Relaxed crystal structures

Li3CoCr3O8 (R-3m), relaxed in r2SCAN+U:
{"group": "R-3m", "cell": {"a": 5.766, "c": 14.351}, "sites": [["Li", "9d", 0.5, 0, 0.5], ["Co", "3a", 0, 0, 0], ["Cr", "9e", 0.5, 0, 0], ["O", "6c", 0, 0, 0.2575], ["O", "18h", 0.159, 0.841, 0.0714]]}

CoCr5O9 (P-3), relaxed in r2SCAN+U:
{"group": "P-3", "cell": {"a": 4.933, "c": 13.535}, "sites": [["Cr", "2c", 0, 0, 0.3459], ["Cr", "2c", 0, 0, 0.1532], ["Cr", "2d", "1/3", "2/3", 0.0164], ["Co", "2d", "1/3", "2/3", 0.8227], ["Cr", "2d", "1/3", "2/3", 0.3165], ["Cr", "2d", "1/3", "2/3", 0.5142], ["O", "6g", 0.3145, 0.0079, 0.2476], ["O", "6g", 0.9715, 0.3316, 0.5842], ["O", "6g", 0.6344, 0.6689, 0.9162]]}

CoCr5O9 (P-1), relaxed in r2SCAN+U:
{"group": "P-1", "cell": {"a": 8.542, "b": 8.548, "c": 5.337, "alpha": 105.43, "beta": 57.79, "gamma": 119.98}, "sites": [["Co", "2i", 0.6536, 0.0002, 0.0342], ["Cr", "2i", 0.9874, 0.6677, 0.0412], ["Cr", "2i", 0.3194, 0.3321, 0.0419], ["Cr", "2i", 0.8469, 0.0007, 0.4548], ["Cr", "2i", 0.185, 0.6694, 0.4553], ["Cr", "2i", 0.513, 0.33, 0.4552], ["O", "2i", 0.8493, 0.901, 0.754], ["O", "2i", 0.1864, 0.565, 0.7492], ["O", "2i", 0.5142, 0.2254, 0.7539], ["O", "2i", 0.8476, 0.2008, 0.7543], ["O", "2i", 0.19, 0.8735, 0.7541], ["O", "2i", 0.5186, 0.5362, 0.7485], ["O", "2i", 0.5443, 0.9018, 0.7586], ["O", "2i", 0.8807, 0.5657, 0.7474], ["O", "2i", 0.2119, 0.2305, 0.7495]]}

CoCr5O9 (P-1), relaxed in r2SCANh:
{"group": "P-1", "cell": {"a": 8.505, "b": 8.51, "c": 5.318, "alpha": 105.43, "beta": 57.8, "gamma": 119.98}, "sites": [["Co", "2i", 0.6539, 0.0002, 0.0333], ["Cr", "2i", 0.9877, 0.6678, 0.0406], ["Cr", "2i", 0.3196, 0.332, 0.0413], ["Cr", "2i", 0.8467, 0.0008, 0.4552], ["Cr", "2i", 0.185, 0.6696, 0.4558], ["Cr", "2i", 0.5128, 0.3299, 0.4557], ["O", "2i", 0.8491, 0.901, 0.7543], ["O", "2i", 0.1865, 0.5648, 0.7491], ["O", "2i", 0.514, 0.2248, 0.754], ["O", "2i", 0.8475, 0.2008, 0.7546], ["O", "2i", 0.1903, 0.874, 0.7544], ["O", "2i", 0.5188, 0.5365, 0.7485], ["O", "2i", 0.5439, 0.9019, 0.7596], ["O", "2i", 0.8806, 0.5657, 0.7473], ["O", "2i", 0.2117, 0.2304, 0.7495]]}

CoCr4O10 (P42/mnm), relaxed in r2SCAN+U:
{"group": "P4_2/mnm", "cell": {"a": 4.383, "c": 14.496}, "sites": [["Co", "2a", 0, 0, 0], ["Cr", "4e", 0, 0, 0.1984], ["Cr", "4e", 0, 0, 0.4011], ["O", "4f", 0.3018, 0.3018, 0], ["O", "8j", 0.3031, 0.3031, 0.1998], ["O", "8j", 0.3033, 0.3033, 0.4009]]}

Co4Cr16O39 (Pmm2), relaxed in r2SCAN+U:
{"group": "Pmm2", "cell": {"a": 6.181, "b": 14.555, "c": 6.231}, "sites": [["Co", "1a", 0, 0, 0.985], ["Co", "1c", 0.5, 0, 0.4992], ["Co", "1b", 0, 0.5, 0.505], ["Co", "1d", 0.5, 0.5, 0.0036], ["Cr", "2g", 0, 0.1989, 0.018], ["Cr", "2g", 0, 0.4013, 0.0051], ["Cr", "2g", 0, 0.3056, 0.5056], ["Cr", "2g", 0, 0.1085, 0.524], ["Cr", "2h", 0.5, 0.1987, 0.4965], ["Cr", "2h", 0.5, 0.4013, 0.5023], ["Cr", "2h", 0.5, 0.3014, 0.0003], ["Cr", "2h", 0.5, 0.0983, 0.0011], ["O", "1a", 0, 0, 0.6777], ["O", "1c", 0.5, 0, 0.1973], ["O", "1c", 0.5, 0, 0.8029], ["O", "2g", 0, 0.2034, 0.3146], ["O", "2g", 0, 0.2016, 0.7086], ["O", "2g", 0, 0.4019, 0.3082], ["O", "2g", 0, 0.4021, 0.7025], ["O", "2h", 0.5, 0.1996, 0.1963], ["O", "2h", 0.5, 0.1976, 0.803], ["O", "2h", 0.5, 0.4008, 0.1996], ["O", "2h", 0.5, 0.401, 0.8062], ["O", "2f", 0.3023, 0.5, 0.5036], ["O", "2f", 0.1985, 0.5, 0.0046], ["O", "4i", 0.3029, 0.3009, 0.5039], ["O", "4i", 0.2957, 0.0979, 0.4936], ["O", "4i", 0.1969, 0.3004, 0.0055], ["O", "4i", 0.1928, 0.0971, 0.0123]]}

Co4Cr16O39 (Pmm2), relaxed in r2SCAN:
{"group": "Pmm2", "cell": {"a": 6.176, "b": 14.522, "c": 6.21}, "sites": [["Cr", "1a", 0, 0, 0.968], ["Cr", "1c", 0.5, 0, 0.5216], ["Co", "1b", 0, 0.5, 0.5307], ["Co", "1d", 0.5, 0.5, 0.027], ["Cr", "2g", 0, 0.2007, 0.0305], ["Cr", "2g", 0, 0.4018, 0.0332], ["Cr", "2g", 0, 0.3029, 0.5344], ["Co", "2g", 0, 0.1059, 0.5235], ["Cr", "2h", 0.5, 0.2003, 0.5208], ["Cr", "2h", 0.5, 0.4016, 0.5254], ["Cr", "2h", 0.5, 0.3021, 0.0248], ["Cr", "2h", 0.5, 0.0997, 0.0232], ["O", "1a", 0, 0, 0.6865], ["O", "1c", 0.5, 0, 0.2191], ["O", "1c", 0.5, 0, 0.8232], ["O", "2g", 0, 0.2022, 0.3333], ["O", "2g", 0, 0.2061, 0.7343], ["O", "2g", 0, 0.402, 0.3352], ["O", "2g", 0, 0.4019, 0.7273], ["O", "2h", 0.5, 0.2, 0.2195], ["O", "2h", 0.5, 0.1999, 0.8267], ["O", "2h", 0.5, 0.4017, 0.2227], ["O", "2h", 0.5, 0.4015, 0.8307], ["O", "2f", 0.3011, 0.5, 0.528], ["O", "2f", 0.199, 0.5, 0.03], ["O", "4i", 0.3035, 0.3014, 0.5263], ["O", "4i", 0.2968, 0.1001, 0.5167], ["O", "4i", 0.1973, 0.3017, 0.0321], ["O", "4i", 0.1923, 0.0962, 0.0227]]}
